Relaxed structures: C2/c LiTa3O8(010) on P63mc AlN(10-10)

1 cell of LiTa3O8(010) on 3 of AlN(10-10), with [001] along [0001]; the film is strained by −0.3% and −1.6% in the plane and +0.8% along its normal. The learned potential PET-MAD placed the film on the substrate, for up to three pairs of terminations. DFT then relaxed up to 6 Å on each side of the interface, with the rest of the substrate held and the rest of the film rigid, and the same atoms of each slab alone.

The strained slab of C2/c LiTa3O8(010) alone (8 Li, 64 O and 24 Ta atoms), relaxed in r2SCAN+rVV10:
96
Lattice="0 4.9718 0 -9.3047 0 0 0 0 35.84" pbc="T T F"
O -7.068 1.889 7.047
O -2.3 2.285 6.974
O -4.712 3.818 6.973
O -9.248 4.213 7.046
Li -3.505 0.565 7.384
Ta -8.158 0.565 7.789
Ta -5.662 2.947 8.157
Ta -1.348 3.156 8.157
O -4.808 1.323 8.65
O -0.101 1.607 8.668
O -6.908 4.497 8.668
O -2.202 4.78 8.651
O -2.191 2.283 9.811
O -4.818 3.82 9.81
O -7 2.026 9.922
O -0.008 4.077 9.922
Ta -5.658 0.477 10.267
Ta -1.351 0.654 10.268
Li -3.504 3.052 11.105
Ta -8.156 3.051 11.171
O -0.002 1.487 11.363
O -7.006 4.615 11.362
O -4.573 1.317 11.519
O -2.435 4.785 11.52
O -7.071 2.301 12.726
O -9.238 3.799 12.729
O -2.406 2.184 12.941
O -4.602 3.92 12.943
Ta -3.505 0.566 13.06
Li -8.16 0.568 13.169
Ta -5.943 3.05 14.01
Ta -1.067 3.054 14.011
O -4.743 1.41 14.313
O -2.263 4.696 14.31
O -0.17 1.447 14.447
O -6.836 4.658 14.447
O -6.836 2.172 15.596
O -0.172 3.933 15.597
O -2.265 2.21 15.73
O -4.743 3.895 15.731
Ta -5.942 0.564 16.033
Ta -1.066 0.57 16.032
Li -8.158 3.053 16.875
Ta -3.504 3.053 16.982
O -4.601 1.432 17.1
O -2.406 4.67 17.099
O -9.239 1.317 17.315
O -7.072 4.787 17.315
O -2.419 2.301 18.524
O -4.586 3.799 18.527
O -7.058 2.184 18.739
O -9.255 3.92 18.741
Ta -8.157 0.566 18.857
Li -3.507 0.568 18.967
Ta -1.291 3.05 19.807
Ta -5.72 3.054 19.808
O -0.09 1.41 20.11
O -6.916 4.696 20.107
O -4.823 1.447 20.244
O -2.184 4.658 20.244
O -2.184 2.172 21.393
O -4.825 3.933 21.395
O -6.918 2.21 21.527
O -0.09 3.895 21.529
Ta -5.718 0.57 21.829
Ta -1.29 0.564 21.83
Li -3.506 3.053 22.672
Ta -8.156 3.053 22.779
O -9.254 1.432 22.898
O -7.059 4.67 22.896
O -4.587 1.317 23.112
O -2.42 4.787 23.113
O -7.095 2.296 24.322
O -9.215 3.805 24.324
O -2.356 2.135 24.469
O -4.653 3.973 24.473
Ta -3.505 0.566 24.686
Li -8.158 0.566 24.762
Ta -1.006 2.964 25.565
Ta -6.005 3.14 25.565
O -4.672 1.591 25.906
O -2.333 4.521 25.904
O -0.162 1.335 26.03
O -6.847 4.771 26.028
O -2.259 2.013 27.174
O -6.854 2.296 27.178
O -0.157 3.809 27.181
O -4.75 4.096 27.175
Ta -1.005 0.464 27.674
Ta -6.008 0.666 27.675
Ta -3.507 3.049 28.06
Li -8.158 3.05 28.438
O -4.605 1.726 28.793
O -2.411 4.375 28.791
O -0.06 1.342 28.859
O -6.96 4.763 28.857
